Relaxed structures from a DFT study of the etch step (*O)3SiF + HF(g) → (*O)2SiF2 + *OH (HF breaking the Si-O back bond, with a neighbouring group of the surface as the proton's relay) on α-cristobalite SiO2(101) with 4.9 single silanols per nm²

They can include metastable forms and reference structures, such as a clean host or a free molecule. Learned potentials proposed many of the starting structures, and made any amorphous part.

A slab (F2H16O63Si32), relaxed in r2SCAN+rVV10 with the first 40 atoms held:
113
Lattice="12.8567 0 0 -2.0524 12.6918 0 0 0 22.5" pbc="T T F"
H 7.08 2.814 6
H 3.353 5.987 6
H -0.375 9.16 6
H 8.755 12.333 6
H 1.73 0.184 6.474
H 10.859 3.357 6.474
H 7.132 6.53 6.474
H 3.405 9.703 6.474
O 5.86 1.102 7.332
O 2.133 4.275 7.332
O 11.262 7.448 7.332
O 7.535 10.621 7.332
Si 6.589 2.542 7.355
Si 2.862 5.715 7.355
Si -0.866 8.888 7.355
Si 8.264 12.061 7.355
Si 2.254 0.294 7.843
O 9.266 0.518 7.774
Si 11.383 3.467 7.843
O 5.539 3.691 7.774
Si 7.656 6.64 7.843
O 1.812 6.864 7.774
Si 3.929 9.813 7.843
O 10.942 10.037 7.774
O 0 2.816 7.898
O 9.129 5.989 7.898
O 5.402 9.162 7.898
O 1.675 12.335 7.898
Si 5.232 0.017 8.345
O 2.383 1.84 8.29
Si 1.505 3.19 8.345
O 11.512 5.013 8.29
Si 10.634 6.363 8.345
O 7.785 8.186 8.29
Si 6.907 9.536 8.345
O 4.058 11.358 8.29
O 7.806 2.577 8.414
O 4.078 5.75 8.414
O 0.351 8.923 8.414
O 9.48 12.096 8.414
Si 10.777 11.238 8.849
Si 9.107 1.719 8.851
O 10.407 2.677 8.862
Si 5.378 4.891 8.856
O 6.68 5.845 8.862
Si 1.649 8.066 8.853
O 2.954 9.019 8.866
O -0.772 12.189 8.866
O 5.255 0.634 9.839
O 1.531 3.838 9.82
O 10.663 7.017 9.818
O 6.905 10.169 9.828
O 10.558 10.664 10.341
O 8.937 1.145 10.351
O 5.196 4.309 10.355
O 1.44 7.51 10.356
O 0.086 2.163 11.231
O 9.129 5.423 11.221
O 5.634 8.327 11.248
Si 4.591 0.43 11.286
Si 0.856 3.587 11.257
Si 9.976 6.802 11.256
Si 6.24 9.836 11.259
O 1.825 11.672 11.355
O 3.485 1.584 11.547
O 5.038 10.895 11.53
O -0.171 4.786 11.586
O 8.996 8.035 11.587
Si 9.441 1.431 11.86
Si 5.676 4.442 11.898
Si 1.939 7.672 11.887
Si 11.059 10.87 11.865
O -0.326 10.221 12.041
O 9.616 3.013 12.14
O 7.165 3.846 12.106
O 3.417 7.059 12.059
O 10.879 0.766 12.151
H 4.395 10.589 12.179
O -1.647 12.433 12.239
Si 8.693 4.325 12.334
O 2.042 9.229 12.332
O 5.707 0.605 12.437
Si 12.436 1.122 12.374
O 2.019 3.615 12.386
O 5.757 5.976 12.374
O 11.139 6.774 12.385
Si 4.966 7.379 12.387
O 7.406 9.988 12.374
Si 1.199 10.607 12.398
Si 3.307 2.696 12.718
Si -0.401 5.903 12.737
Si 8.729 9.138 12.746
O 4.636 3.607 12.813
O 0.887 6.881 12.832
O 10.01 10.127 12.846
O 8.364 0.781 12.867
Si 6.917 0.519 13.474
O -0.173 1.797 13.836
O 8.901 4.967 13.815
O 5.047 8.114 13.828
O 1.355 11.318 13.858
O 2.919 1.978 14.129
H 0.741 1.762 14.155
H 9.803 4.928 14.162
O -0.757 5.182 14.153
H 5.921 8.303 14.189
O 8.389 8.407 14.158
F 4.832 11.81 14.194
H -0.365 4.32 14.329
H 8.729 7.518 14.303
H 3.395 1.18 14.381
F 6.633 1.581 14.601
H 1.326 10.759 14.637
